Relaxed structures: P-31m Ta2N(0001) on Pm-3m MgAu(110)

5 cells of Ta2N(0001) on 8 of MgAu(110), with [1-100] along [1-10]; the film is strained by +0.6% and −1.4% in the plane and +0.6% along its normal. The learned potential PET-MAD placed the film on the substrate, for up to three pairs of terminations. DFT then relaxed up to 6 Å on each side of the interface, with the rest of the substrate held and the rest of the film rigid, and the same atoms of each slab alone.

The interface (40 Au, 40 Mg, 45 N and 90 Ta atoms), relaxed in r2SCAN+rVV10:
215
Lattice="0 9.2018 0 -13.0132 -4.6009 0 0 0 38.4" pbc="T T F"
Mg -9.76 0 6.71
Mg -6.507 0 6.71
Mg -3.254 0 6.71
Mg -0.001 0 6.71
Mg -9.76 4.601 6.71
Mg -6.507 4.601 6.71
Mg -3.254 4.601 6.71
Mg -0.001 4.601 6.71
Au -11.386 -2.303 6.873
Au -8.133 -2.303 6.873
Au -11.386 2.298 6.873
Au -8.133 2.298 6.873
Au -4.88 2.298 6.873
Au -1.626 2.298 6.873
Au -4.88 6.899 6.873
Au -1.626 6.899 6.873
Mg -9.762 -2.3 9.069
Mg -6.508 -2.3 9.069
Au -11.39 -0.001 9.066
Au -8.136 -0.001 9.066
Au -4.883 -0.001 9.066
Au -1.63 -0.001 9.066
Mg -9.762 2.301 9.069
Mg -6.508 2.301 9.069
Mg -3.255 2.301 9.069
Mg -0.002 2.301 9.069
Au -11.39 4.6 9.066
Au -8.136 4.6 9.066
Au -4.883 4.6 9.066
Au -1.63 4.6 9.066
Mg -3.255 6.902 9.069
Mg -0.002 6.902 9.069
Au -11.387 -2.3 11.361
Au -8.133 -2.3 11.361
Mg -9.76 0 11.361
Mg -6.507 0 11.361
Mg -3.253 0 11.361
Mg 0 0 11.361
Au -11.387 2.3 11.361
Au -8.133 2.3 11.361
Au -4.88 2.3 11.361
Au -1.627 2.3 11.361
Mg -9.76 4.601 11.361
Mg -6.507 4.601 11.361
Mg -3.253 4.601 11.361
Mg 0 4.601 11.361
Au -4.88 6.901 11.361
Au -1.627 6.901 11.361
Mg -9.731 -2.251 13.642
Au -4.981 0.017 13.637
Mg -6.523 2.357 13.649
Au -11.305 4.648 13.649
Au -1.634 4.618 13.569
Au -11.415 -0.055 13.698
Au -1.63 -0.069 13.71
Au -8.052 -0.011 13.692
Mg -9.785 2.248 13.678
Mg -12.982 2.292 13.697
Mg -3.246 2.255 13.687
Mg -0.037 2.258 13.686
Au -8.226 4.553 13.687
Au -4.844 4.564 13.706
Mg -6.507 6.846 13.682
Mg -3.279 6.893 13.687
Mg -9.684 -0.209 15.897
Mg -3.503 -0.165 15.878
Mg -12.782 4.445 15.897
Mg -6.579 4.425 15.883
Mg -3.017 4.602 15.902
Mg -0.211 4.607 15.875
Mg -6.541 0.499 15.971
Au -1.66 1.807 16.015
Mg -9.738 5.112 15.976
Au -4.899 6.519 16.044
Au -11.62 -2.122 16.065
Au -11.328 1.905 16.063
Au -4.673 2.485 16.117
Au -1.641 7.1 16.07
Au -7.7 -2.075 16.214
Au -8.555 2.578 16.165
Ta -9.45 -1.882 18.442
Ta -1.602 -0.259 18.422
Ta -6.784 2.736 18.403
Ta -1.556 2.968 18.412
Ta -4.184 7.486 18.425
Ta -11.894 -3.432 18.452
Ta -11.889 -0.34 18.46
Ta -9.29 1.163 18.47
Ta -4.144 1.174 18.476
Ta -12.039 2.864 18.465
Ta -4.301 4.294 18.509
Ta -6.745 5.779 18.489
Ta -1.499 5.801 18.486
Ta -6.87 -0.435 18.643
Ta -9.402 4.139 18.642
N -0.692 1.288 19.606
N -3.302 5.876 19.618
N -11.095 1.242 19.66
N -5.905 1.232 19.674
N -8.512 5.805 19.686
Ta -12.842 -1.808 20.849
Ta -2.431 7.414 20.847
Ta -10.23 -3.355 20.917
Ta -7.654 -1.842 20.904
Ta -10.229 -0.293 20.89
Ta -5.039 -0.26 20.927
Ta -12.831 1.252 20.879
Ta -7.63 1.263 20.908
Ta -2.416 1.278 20.852
Ta -10.252 2.754 20.9
Ta -5.042 2.797 20.86
Ta -12.841 4.332 20.871
Ta -7.631 4.312 20.928
Ta -2.441 4.347 20.888
Ta -5.022 5.882 20.882
N -11.111 -1.808 22.13
N -5.897 -1.807 22.144
N -8.495 -0.294 22.145
N -3.276 -0.273 22.119
N -3.296 2.801 22.117
N -11.111 4.305 22.138
N -5.878 4.317 22.135
N -0.691 4.316 22.117
N -0.693 7.402 22.114
N -8.502 2.785 22.152
Ta -11.975 -3.345 23.367
Ta -9.372 -1.811 23.399
Ta -11.979 -0.287 23.387
Ta -6.766 -0.283 23.394
Ta -1.565 -0.282 23.383
Ta -9.367 1.252 23.378
Ta -4.157 1.266 23.362
Ta -11.977 2.788 23.39
Ta -6.76 2.796 23.405
Ta -1.558 2.795 23.384
Ta -9.372 4.313 23.396
Ta -4.163 4.319 23.386
Ta -6.76 5.859 23.374
Ta -1.56 5.861 23.356
Ta -4.152 7.401 23.395
N -11.084 1.251 24.591
N -5.879 1.251 24.591
N -0.673 1.251 24.591
N -8.481 5.852 24.591
N -3.276 5.852 24.591
Ta -10.222 -3.348 25.819
Ta -12.819 -1.817 25.809
Ta -7.614 -1.817 25.809
Ta -10.213 -0.278 25.804
Ta -5.008 -0.278 25.804
Ta -12.824 1.253 25.819
Ta -7.619 1.253 25.819
Ta -2.414 1.253 25.819
Ta -10.216 2.784 25.809
Ta -5.011 2.784 25.809
Ta -12.815 4.323 25.804
Ta -7.61 4.323 25.804
Ta -2.405 4.323 25.804
Ta -5.016 5.854 25.819
Ta -2.408 7.385 25.809
N -11.08 -1.803 27.069
N -5.875 -1.803 27.069
N -8.478 -0.287 27.07
N -3.273 -0.287 27.07
N -8.477 2.798 27.069
N -3.272 2.798 27.069
N -11.081 4.313 27.07
N -5.875 4.313 27.07
N -0.67 4.313 27.07
N -0.669 7.399 27.069
Ta -11.94 -3.35 28.308
Ta -9.343 -1.817 28.316
Ta -11.946 -0.283 28.32
Ta -6.741 -0.283 28.32
Ta -1.536 -0.283 28.32
Ta -9.338 1.251 28.308
Ta -4.132 1.251 28.308
Ta -11.946 2.784 28.316
Ta -6.74 2.784 28.316
Ta -1.535 2.784 28.316
Ta -9.344 4.318 28.32
Ta -4.138 4.318 28.32
Ta -6.735 5.852 28.308
Ta -1.53 5.852 28.308
Ta -4.138 7.385 28.316
N -11.073 1.256 29.503
N -5.867 1.256 29.503
N -0.662 1.256 29.503
N -8.47 5.856 29.503
N -3.265 5.856 29.503
Ta -12.785 -1.775 30.735
Ta -7.579 -1.775 30.735
Ta -10.18 -0.311 30.74
Ta -4.974 -0.311 30.74
Ta -10.182 2.826 30.735
Ta -4.977 2.826 30.735
Ta -12.782 4.29 30.74
Ta -7.577 4.29 30.74
Ta -2.372 4.29 30.74
Ta -2.374 7.426 30.735
Ta -10.232 -3.341 30.759
Ta -12.835 1.26 30.759
Ta -7.63 1.26 30.759
Ta -2.424 1.26 30.759
Ta -5.027 5.861 30.759
N -11.054 -1.811 31.702
N -5.848 -1.811 31.702
N -8.448 -0.275 31.702
N -3.243 -0.275 31.702
N -8.451 2.79 31.702
N -3.246 2.79 31.702
N -11.051 4.326 31.702
N -5.845 4.326 31.702
N -0.64 4.326 31.702
N -0.643 7.391 31.702

The strained slab of P-31m Ta2N(0001) alone (45 N and 90 Ta atoms), relaxed in r2SCAN+rVV10:
135
Lattice="0 9.2018 0 -13.0132 -4.6009 0 0 0 26.88" pbc="T T F"
Ta -11.96 -3.352 6.862
Ta -9.473 -1.737 6.887
Ta -12.078 -0.358 6.89
Ta -6.873 -0.358 6.89
Ta -1.666 -0.359 6.891
Ta -9.359 1.248 6.86
Ta -4.153 1.249 6.861
Ta -12.077 2.863 6.886
Ta -6.872 2.862 6.886
Ta -1.665 2.863 6.887
Ta -9.474 4.241 6.891
Ta -4.271 4.242 6.891
Ta -6.757 5.85 6.86
Ta -1.552 5.85 6.86
Ta -4.27 7.464 6.887
N -11.143 1.254 8.009
N -5.937 1.254 8.009
N -0.732 1.254 8.009
N -8.539 5.855 8.009
N -3.335 5.855 8.009
Ta -10.244 -3.344 9.264
Ta -12.87 -1.824 9.253
Ta -7.664 -1.824 9.252
Ta -10.267 -0.264 9.255
Ta -5.062 -0.263 9.256
Ta -12.847 1.257 9.264
Ta -7.642 1.257 9.264
Ta -2.437 1.257 9.264
Ta -10.267 2.777 9.252
Ta -5.062 2.777 9.253
Ta -12.87 4.337 9.256
Ta -7.664 4.337 9.256
Ta -2.459 4.337 9.256
Ta -5.039 5.858 9.264
Ta -2.459 7.378 9.252
N -11.129 -1.802 10.496
N -5.923 -1.802 10.497
N -8.527 -0.288 10.497
N -3.321 -0.288 10.497
N -8.526 2.799 10.496
N -3.321 2.799 10.496
N -11.129 4.313 10.497
N -5.924 4.313 10.497
N -0.719 4.313 10.497
N -0.718 7.4 10.496
Ta -12 -3.344 11.737
Ta -9.398 1.256 11.737
Ta -4.192 1.256 11.738
Ta -6.795 5.857 11.738
Ta -1.589 5.857 11.738
Ta -9.395 -1.81 11.758
Ta -12 -0.282 11.755
Ta -6.795 -0.282 11.755
Ta -1.589 -0.282 11.755
Ta -11.997 2.791 11.758
Ta -6.792 2.791 11.758
Ta -1.586 2.791 11.758
Ta -9.397 4.319 11.755
Ta -4.192 4.319 11.755
Ta -4.189 7.392 11.758
N -11.114 1.253 12.963
N -5.909 1.253 12.963
N -0.703 1.253 12.963
N -8.511 5.854 12.963
N -3.306 5.854 12.963
Ta -10.252 -3.346 14.19
Ta -12.849 -1.815 14.181
Ta -7.644 -1.815 14.181
Ta -10.243 -0.276 14.176
Ta -5.038 -0.276 14.176
Ta -12.854 1.255 14.19
Ta -7.649 1.255 14.19
Ta -2.444 1.255 14.19
Ta -10.246 2.786 14.181
Ta -5.041 2.786 14.181
Ta -12.846 4.325 14.176
Ta -7.64 4.325 14.176
Ta -2.435 4.325 14.176
Ta -5.046 5.856 14.19
Ta -2.438 7.386 14.181
N -11.11 -1.801 15.441
N -5.905 -1.801 15.441
N -8.508 -0.286 15.441
N -3.303 -0.286 15.441
N -8.507 2.8 15.441
N -3.302 2.8 15.441
N -11.111 4.315 15.441
N -5.906 4.315 15.441
N -0.7 4.315 15.441
N -0.7 7.401 15.441
Ta -11.97 -3.348 16.679
Ta -9.373 -1.815 16.687
Ta -11.976 -0.281 16.692
Ta -6.771 -0.281 16.692
Ta -1.566 -0.281 16.692
Ta -9.368 1.253 16.679
Ta -4.162 1.253 16.679
Ta -11.976 2.786 16.687
Ta -6.77 2.786 16.687
Ta -1.565 2.786 16.687
Ta -9.374 4.319 16.692
Ta -4.168 4.319 16.692
Ta -6.765 5.854 16.679
Ta -1.56 5.854 16.679
Ta -4.168 7.387 16.687
N -11.103 1.257 17.874
N -5.897 1.257 17.874
N -0.692 1.257 17.874
N -8.5 5.858 17.874
N -3.295 5.858 17.874
Ta -10.262 -3.339 19.131
Ta -12.815 -1.773 19.107
Ta -7.61 -1.773 19.107
Ta -10.21 -0.309 19.112
Ta -5.005 -0.309 19.112
Ta -12.865 1.262 19.131
Ta -7.66 1.262 19.131
Ta -2.454 1.262 19.131
Ta -10.212 2.828 19.107
Ta -5.007 2.827 19.107
Ta -12.812 4.292 19.112
Ta -7.607 4.292 19.112
Ta -2.402 4.292 19.112
Ta -5.057 5.863 19.131
Ta -2.404 7.428 19.107
N -11.084 -1.809 20.074
N -5.878 -1.809 20.074
N -8.478 -0.273 20.074
N -3.273 -0.273 20.074
N -8.481 2.792 20.074
N -3.276 2.792 20.074
N -11.081 4.328 20.074
N -5.875 4.328 20.074
N -0.67 4.328 20.074
N -0.673 7.393 20.074

The interface (40 Au, 40 Mg, 45 N and 90 Ta atoms), relaxed in r2SCAN+rVV10:
215
Lattice="0 9.2018 0 -13.0132 -4.6009 0 0 0 38.4" pbc="T T F"
Mg -9.76 0 6.636
Mg -6.507 0 6.636
Mg -3.254 0 6.636
Mg -0.001 0 6.636
Mg -9.76 4.601 6.636
Mg -6.507 4.601 6.636
Mg -3.254 4.601 6.636
Mg -0.001 4.601 6.636
Au -11.386 -2.303 6.799
Au -8.133 -2.303 6.799
Au -11.386 2.298 6.799
Au -8.133 2.298 6.799
Au -4.88 2.298 6.799
Au -1.626 2.298 6.799
Au -4.88 6.899 6.799
Au -1.626 6.899 6.799
Mg -9.762 -2.3 8.995
Mg -6.508 -2.3 8.995
Au -11.39 -0.001 8.992
Au -8.136 -0.001 8.992
Au -4.883 -0.001 8.992
Au -1.63 -0.001 8.992
Mg -9.762 2.301 8.995
Mg -6.508 2.301 8.995
Mg -3.255 2.301 8.995
Mg -0.002 2.301 8.995
Au -11.39 4.6 8.992
Au -8.136 4.6 8.992
Au -4.883 4.6 8.992
Au -1.63 4.6 8.992
Mg -3.255 6.902 8.995
Mg -0.002 6.902 8.995
Au -11.387 -2.3 11.287
Au -8.133 -2.3 11.287
Mg -9.76 0 11.287
Mg -6.507 0 11.287
Mg -3.253 0 11.287
Mg 0 0 11.287
Au -11.387 2.3 11.287
Au -8.133 2.3 11.287
Au -4.88 2.3 11.287
Au -1.627 2.3 11.287
Mg -9.76 4.601 11.287
Mg -6.507 4.601 11.287
Mg -3.253 4.601 11.287
Mg 0 4.601 11.287
Au -4.88 6.901 11.287
Au -1.627 6.901 11.287
Mg -9.768 -2.369 13.547
Au -8.235 -0.036 13.532
Au -4.918 4.639 13.478
Mg -6.445 -2.229 13.645
Au -11.262 0.032 13.613
Au -1.509 -0.024 13.551
Au -4.82 0.061 13.628
Mg -12.992 2.234 13.56
Mg -6.471 2.321 13.605
Mg -3.235 2.319 13.605
Mg -9.691 2.361 13.636
Mg -0.029 2.358 13.627
Au -11.52 4.609 13.592
Au -1.66 4.626 13.555
Au -8.017 4.672 13.648
Mg -3.248 6.961 13.615
Mg -12.961 0.133 15.693
Mg -6.704 0.126 15.662
Mg -9.866 4.733 15.669
Mg -3.464 4.657 15.656
Mg -2.937 0.155 15.76
Mg -9.855 -0.633 15.938
Mg -6.195 4.702 15.946
Au -7.939 2.759 15.952
Mg -12.921 3.943 15.973
Au -7.873 -2.495 16.052
Au -10.788 2.016 16.126
Au -4.775 2.009 16.133
Au -1.769 2.802 16.09
Au -1.845 6.637 16.12
Au -4.776 7.492 16.078
Au -12.028 -2.654 16.171
N -4.559 4.775 17.428
N -1.829 0.19 17.502
N -12.319 0.183 17.607
N -7.147 0.221 17.607
N -9.77 4.811 17.649
Ta -10.603 -2.836 18.534
Ta -8.017 1.743 18.508
Ta -2.789 1.724 18.479
Ta -5.388 6.327 18.509
Ta -0.2 6.338 18.465
Ta -2.798 7.907 18.512
Ta -8.05 -1.256 18.567
Ta -5.367 0.213 18.55
Ta -10.696 3.349 18.589
Ta -5.443 3.327 18.582
Ta -0.236 3.31 18.569
Ta -8.019 4.843 18.573
Ta -2.811 4.817 18.557
Ta -10.636 0.239 18.685
Ta -0.226 0.25 18.709
N -12.318 -2.789 19.836
N -9.725 1.817 19.803
N -4.505 1.776 19.776
N -7.115 6.391 19.779
N -1.914 6.384 19.77
Ta -3.619 3.32 20.949
Ta -8.833 -2.81 21
Ta -11.437 -1.27 20.994
Ta -6.226 -1.276 20.956
Ta -8.823 0.27 20.999
Ta -3.613 0.255 20.97
Ta -11.444 1.801 21.018
Ta -6.228 1.782 20.993
Ta -1.036 1.795 21.027
Ta -8.827 3.33 20.97
Ta -11.428 4.872 21.017
Ta -6.219 4.863 20.975
Ta -1.018 4.869 20.968
Ta -3.635 6.388 20.984
Ta -1.029 7.916 20.966
N -9.698 -1.263 22.245
N -4.495 -1.266 22.232
N -7.09 0.241 22.237
N -1.894 0.237 22.239
N -12.309 0.251 22.243
N -12.312 3.34 22.249
N -7.093 3.334 22.235
N -1.897 3.348 22.241
N -9.691 4.846 22.243
N -4.489 4.841 22.227
Ta -10.56 -2.807 23.485
Ta -7.962 -1.278 23.496
Ta -10.563 0.261 23.493
Ta -5.358 0.261 23.493
Ta -0.152 0.261 23.493
Ta -7.958 1.794 23.485
Ta -2.752 1.794 23.485
Ta -10.564 3.323 23.496
Ta -5.359 3.323 23.496
Ta -0.153 3.323 23.496
Ta -7.96 4.862 23.493
Ta -2.755 4.862 23.493
Ta -5.355 6.395 23.485
Ta -0.15 6.395 23.485
Ta -2.756 7.924 23.496
N -12.299 -2.809 24.711
N -9.696 1.792 24.711
N -4.491 1.792 24.711
N -7.093 6.393 24.711
N -1.888 6.393 24.711
Ta -8.834 -2.807 25.939
Ta -11.431 -1.276 25.929
Ta -6.226 -1.276 25.929
Ta -8.825 0.263 25.924
Ta -3.62 0.263 25.924
Ta -11.436 1.794 25.939
Ta -6.231 1.794 25.939
Ta -1.026 1.794 25.939
Ta -8.828 3.325 25.929
Ta -3.623 3.325 25.929
Ta -11.428 4.864 25.924
Ta -6.222 4.864 25.924
Ta -1.017 4.864 25.924
Ta -3.628 6.395 25.939
Ta -1.02 7.926 25.929
N -9.693 -1.259 27.183
N -4.488 -1.259 27.183
N -12.293 0.252 27.187
N -7.088 0.252 27.187
N -1.883 0.252 27.187
N -12.296 3.342 27.183
N -7.09 3.342 27.183
N -1.885 3.342 27.183
N -9.691 4.853 27.187
N -4.486 4.853 27.187
Ta -10.547 -2.805 28.424
Ta -7.958 -1.278 28.436
Ta -7.944 1.795 28.424
Ta -2.739 1.795 28.424
Ta -10.56 3.323 28.436
Ta -5.355 3.323 28.436
Ta -0.15 3.323 28.436
Ta -5.342 6.396 28.424
Ta -0.136 6.396 28.424
Ta -2.752 7.924 28.436
Ta -10.56 0.255 28.453
Ta -5.355 0.255 28.453
Ta -0.149 0.255 28.453
Ta -7.957 4.856 28.453
Ta -2.752 4.856 28.453
N -12.284 -2.806 29.617
N -9.681 1.795 29.617
N -4.476 1.795 29.617
N -7.079 6.396 29.617
N -1.873 6.396 29.617
Ta -11.375 -1.245 30.818
Ta -6.17 -1.245 30.818
Ta -8.783 0.235 30.829
Ta -3.578 0.235 30.829
Ta -8.772 3.356 30.818
Ta -3.567 3.356 30.818
Ta -11.386 4.836 30.829
Ta -6.181 4.836 30.829
Ta -0.975 4.836 30.829
Ta -0.964 7.957 30.818
Ta -8.844 -2.767 30.865
Ta -11.447 1.834 30.865
Ta -6.241 1.834 30.865
Ta -1.036 1.834 30.865
Ta -3.639 6.435 30.865
N -9.657 -1.244 31.807
N -4.452 -1.244 31.807
N -12.259 3.357 31.807
N -7.054 3.357 31.807
N -1.849 3.357 31.807

The strained slab of P-31m Ta2N(0001) alone (45 N and 90 Ta atoms), relaxed in r2SCAN+rVV10:
135
Lattice="0 9.2018 0 -13.0132 -4.6009 0 0 0 28" pbc="T T F"
N -12.297 0.24 6.891
N -7.092 0.24 6.891
N -1.887 0.24 6.891
N -9.695 4.84 6.891
N -4.49 4.84 6.891
Ta -10.505 -2.854 7.872
Ta -7.966 -1.242 7.887
Ta -10.595 0.223 7.907
Ta -5.389 0.223 7.907
Ta -0.184 0.223 7.907
Ta -7.902 1.746 7.872
Ta -2.697 1.747 7.872
Ta -10.568 3.359 7.888
Ta -5.363 3.359 7.888
Ta -0.158 3.359 7.888
Ta -7.992 4.824 7.907
Ta -2.787 4.824 7.907
Ta -5.3 6.348 7.872
Ta -0.095 6.347 7.872
Ta -2.76 7.96 7.888
N -12.284 -2.811 9.103
N -9.681 1.79 9.103
N -4.476 1.79 9.103
N -7.079 6.39 9.103
N -1.873 6.391 9.103
Ta -8.813 -2.823 10.278
Ta -11.413 -1.278 10.263
Ta -6.207 -1.278 10.263
Ta -8.801 0.253 10.267
Ta -3.596 0.253 10.267
Ta -11.416 1.778 10.278
Ta -6.211 1.778 10.278
Ta -1.006 1.778 10.278
Ta -8.81 3.323 10.263
Ta -3.605 3.323 10.262
Ta -11.404 4.854 10.267
Ta -6.199 4.854 10.267
Ta -0.993 4.854 10.267
Ta -3.608 6.379 10.278
Ta -1.002 7.924 10.263
N -9.675 -1.275 11.529
N -4.47 -1.275 11.529
N -12.277 0.242 11.522
N -7.072 0.242 11.522
N -1.867 0.242 11.522
N -12.278 3.326 11.529
N -7.072 3.326 11.529
N -1.867 3.326 11.529
N -9.675 4.843 11.522
N -4.469 4.843 11.522
Ta -10.537 -2.816 12.775
Ta -7.938 -1.286 12.785
Ta -10.54 0.253 12.783
Ta -5.334 0.253 12.783
Ta -0.129 0.253 12.783
Ta -7.934 1.785 12.775
Ta -2.729 1.785 12.775
Ta -10.541 3.314 12.785
Ta -5.335 3.314 12.785
Ta -0.13 3.314 12.785
Ta -7.937 4.854 12.783
Ta -2.732 4.854 12.783
Ta -5.332 6.386 12.775
Ta -0.126 6.386 12.775
Ta -2.733 7.915 12.785
N -12.275 -2.817 14.001
N -9.672 1.784 14.001
N -4.467 1.784 14.001
N -7.07 6.385 14.001
N -1.865 6.385 14.001
Ta -8.81 -2.815 15.228
Ta -11.407 -1.285 15.219
Ta -6.202 -1.285 15.219
Ta -8.801 0.255 15.214
Ta -3.596 0.255 15.214
Ta -11.413 1.786 15.228
Ta -6.207 1.786 15.228
Ta -1.002 1.786 15.228
Ta -8.805 3.316 15.219
Ta -3.599 3.316 15.219
Ta -11.404 4.856 15.214
Ta -6.199 4.856 15.214
Ta -0.994 4.856 15.214
Ta -3.605 6.387 15.228
Ta -0.997 7.917 15.219
N -9.67 -1.267 16.473
N -4.464 -1.267 16.473
N -12.27 0.244 16.477
N -7.065 0.244 16.477
N -1.859 0.244 16.477
N -12.272 3.334 16.473
N -7.067 3.334 16.473
N -1.862 3.334 16.473
N -9.667 4.845 16.477
N -4.462 4.845 16.477
Ta -10.523 -2.814 17.714
Ta -7.934 -1.286 17.725
Ta -10.537 0.246 17.742
Ta -5.331 0.246 17.742
Ta -0.126 0.246 17.742
Ta -7.921 1.787 17.714
Ta -2.716 1.787 17.714
Ta -10.537 3.315 17.725
Ta -5.331 3.315 17.725
Ta -0.126 3.314 17.725
Ta -7.934 4.847 17.742
Ta -2.729 4.847 17.742
Ta -5.318 6.388 17.714
Ta -0.113 6.388 17.714
Ta -2.729 7.915 17.725
N -12.26 -2.815 18.907
N -9.658 1.786 18.907
N -4.452 1.786 18.907
N -7.055 6.387 18.907
N -1.85 6.387 18.907
Ta -11.351 -1.253 20.108
Ta -6.146 -1.253 20.108
Ta -8.76 0.226 20.118
Ta -3.554 0.226 20.118
Ta -8.749 3.348 20.108
Ta -3.544 3.348 20.108
Ta -11.362 4.827 20.118
Ta -6.157 4.827 20.118
Ta -0.952 4.827 20.118
Ta -0.941 7.949 20.108
Ta -8.821 -2.775 20.154
Ta -11.423 1.825 20.154
Ta -6.218 1.825 20.154
Ta -1.013 1.825 20.154
Ta -3.615 6.426 20.154
N -9.633 -1.252 21.096
N -4.428 -1.252 21.096
N -12.236 3.348 21.096
N -7.031 3.348 21.096
N -1.825 3.348 21.096

The interface (40 Au, 40 Mg, 45 N and 90 Ta atoms), relaxed in r2SCAN+rVV10:
215
Lattice="0 9.2018 0 -13.0132 -4.6009 0 0 0 38.4" pbc="T T F"
Mg -9.76 0 7.026
Mg -6.507 0 7.026
Mg -3.254 0 7.026
Mg -0.001 0 7.026
Mg -9.76 4.601 7.026
Mg -6.507 4.601 7.026
Mg -3.254 4.601 7.026
Mg -0.001 4.601 7.026
Au -11.386 -2.303 7.189
Au -8.133 -2.303 7.189
Au -11.386 2.298 7.189
Au -8.133 2.298 7.189
Au -4.88 2.298 7.189
Au -1.626 2.298 7.189
Au -4.88 6.899 7.189
Au -1.626 6.899 7.189
Mg -9.762 -2.3 9.385
Mg -6.508 -2.3 9.385
Au -11.39 -0.001 9.382
Au -8.136 -0.001 9.382
Au -4.883 -0.001 9.382
Au -1.63 -0.001 9.382
Mg -9.762 2.301 9.385
Mg -6.508 2.301 9.385
Mg -3.255 2.301 9.385
Mg -0.002 2.301 9.385
Au -11.39 4.6 9.382
Au -8.136 4.6 9.382
Au -4.883 4.6 9.382
Au -1.63 4.6 9.382
Mg -3.255 6.902 9.385
Mg -0.002 6.902 9.385
Au -11.387 -2.3 11.677
Au -8.133 -2.3 11.677
Mg -9.76 0 11.677
Mg -6.507 0 11.677
Mg -3.253 0 11.677
Mg 0 0 11.677
Au -11.387 2.3 11.677
Au -8.133 2.3 11.677
Au -4.88 2.3 11.677
Au -1.627 2.3 11.677
Mg -9.76 4.601 11.677
Mg -6.507 4.601 11.677
Mg -3.253 4.601 11.677
Mg 0 4.601 11.677
Au -4.88 6.901 11.677
Au -1.627 6.901 11.677
Mg -0.013 6.912 13.82
Mg -9.795 -2.283 13.864
Mg -6.594 2.319 13.889
Mg -3.188 2.316 13.904
Mg -6.418 6.921 13.942
Au -11.356 0.008 14.034
Au -8.095 0.017 14.042
Au -4.901 0.007 14.035
Mg -9.702 2.322 14.002
Mg -0.009 2.327 14.023
Au -11.368 4.638 14.018
Au -8.087 4.624 14.041
Au -4.899 4.635 14.043
Mg -3.288 6.924 14.027
Au -1.675 0.036 14.087
Au -1.694 4.611 14.081
Au -8.166 -2.276 15.92
Au -4.926 2.326 15.867
Au -11.556 2.325 16.005
Au -1.342 6.939 16.078
Mg -13.005 -4.383 16.213
Mg -0.003 4.444 16.205
Au -11.014 -2.255 16.32
Mg -3.39 -0.133 16.334
Mg -9.69 0.125 16.286
Mg -9.707 4.543 16.268
Mg -3.403 4.807 16.346
Mg -6.525 0.095 16.403
Mg -6.521 4.583 16.41
Au -7.959 2.345 16.465
Au -2.167 2.342 16.593
Au -5.114 6.947 16.567
N -5.074 0.748 18.032
N -5.068 3.966 18.033
N -7.674 -0.682 18.066
N -2.499 -0.657 18.135
N -10.301 0.8 18.132
N -10.3 3.909 18.13
N -7.672 5.393 18.067
N -2.497 5.368 18.134
N -12.922 -3.842 18.162
N -12.924 -0.651 18.164
Ta -5.921 2.358 19.002
Ta -8.514 -2.247 19.067
Ta -8.536 0.812 19.131
Ta -11.116 2.354 19.12
Ta -0.707 2.356 19.1
Ta -8.537 3.899 19.131
Ta -3.32 6.958 19.074
Ta -11.162 -3.791 19.151
Ta -11.165 -0.702 19.153
Ta -5.95 -0.715 19.164
Ta -3.384 0.84 19.171
Ta -3.385 3.88 19.183
Ta -5.946 5.433 19.159
Ta -0.782 5.428 19.197
Ta -0.785 8.489 19.201
N -10.235 -2.245 20.374
N -12.847 2.357 20.409
N -7.621 2.357 20.356
N -2.439 2.358 20.395
N -5.035 6.96 20.39
Ta -9.351 -0.703 21.544
Ta -6.745 0.824 21.536
Ta -6.743 3.894 21.533
Ta -9.352 5.418 21.546
Ta -11.978 -2.246 21.575
Ta -6.779 -2.245 21.583
Ta -4.148 -0.705 21.555
Ta -11.96 0.817 21.567
Ta -1.553 0.821 21.562
Ta -9.373 2.356 21.561
Ta -4.177 2.357 21.596
Ta -11.96 3.898 21.566
Ta -1.551 3.896 21.56
Ta -4.15 5.425 21.56
Ta -1.573 6.957 21.602
N -12.834 -3.786 22.825
N -12.835 -0.705 22.824
N -7.627 -0.695 22.818
N -2.426 -0.698 22.829
N -10.225 0.813 22.819
N -5.029 0.808 22.826
N -10.226 3.897 22.818
N -5.029 3.904 22.825
N -7.627 5.406 22.818
N -2.426 5.409 22.83
Ta -11.095 -3.778 24.083
Ta -8.489 -2.245 24.075
Ta -11.096 -0.716 24.085
Ta -5.89 -0.716 24.085
Ta -8.492 0.823 24.083
Ta -3.287 0.823 24.083
Ta -11.092 2.356 24.075
Ta -5.886 2.356 24.075
Ta -0.681 2.356 24.075
Ta -8.493 3.885 24.085
Ta -3.288 3.885 24.085
Ta -5.889 5.424 24.083
Ta -0.684 5.424 24.083
Ta -3.284 6.956 24.075
Ta -0.685 8.485 24.085
N -10.227 -2.247 25.3
N -12.83 2.354 25.3
N -7.625 2.354 25.3
N -2.42 2.354 25.3
N -5.022 6.955 25.3
Ta -11.968 -2.245 26.528
Ta -6.763 -2.245 26.528
Ta -9.36 -0.714 26.519
Ta -4.154 -0.714 26.519
Ta -11.959 0.825 26.514
Ta -6.754 0.825 26.514
Ta -1.548 0.825 26.514
Ta -9.365 2.356 26.528
Ta -4.16 2.356 26.528
Ta -11.962 3.886 26.519
Ta -6.757 3.886 26.519
Ta -1.552 3.886 26.519
Ta -9.356 5.426 26.514
Ta -4.151 5.426 26.514
Ta -1.557 6.957 26.528
N -12.827 -3.792 27.772
N -12.828 -0.693 27.773
N -7.623 -0.693 27.773
N -2.418 -0.693 27.773
N -10.224 0.809 27.772
N -5.019 0.809 27.772
N -10.226 3.908 27.773
N -5.02 3.908 27.773
N -7.621 5.41 27.772
N -2.416 5.41 27.772
Ta -11.101 -3.773 29.04
Ta -8.495 -2.246 28.986
Ta -11.097 -0.723 29.028
Ta -5.892 -0.723 29.028
Ta -8.498 0.828 29.04
Ta -3.293 0.828 29.04
Ta -11.098 2.354 28.986
Ta -5.893 2.354 28.986
Ta -0.687 2.354 28.986
Ta -8.494 3.878 29.028
Ta -3.289 3.878 29.028
Ta -5.895 5.429 29.04
Ta -0.69 5.429 29.04
Ta -3.29 6.955 28.986
Ta -0.686 8.479 29.028
N -10.194 -2.244 30.22
N -12.797 2.357 30.22
N -7.592 2.357 30.22
N -2.386 2.357 30.22
N -4.989 6.958 30.22
Ta -9.244 -0.67 31.357
Ta -4.038 -0.67 31.357
Ta -11.83 0.789 31.358
Ta -6.625 0.789 31.358
Ta -1.42 0.789 31.358
Ta -11.846 3.931 31.357
Ta -6.641 3.931 31.357
Ta -1.436 3.931 31.357
Ta -9.228 5.39 31.358
Ta -4.022 5.39 31.358
Ta -11.915 -2.228 31.452
Ta -6.71 -2.228 31.452
Ta -9.312 2.373 31.452
Ta -4.107 2.373 31.452
Ta -1.504 6.974 31.452
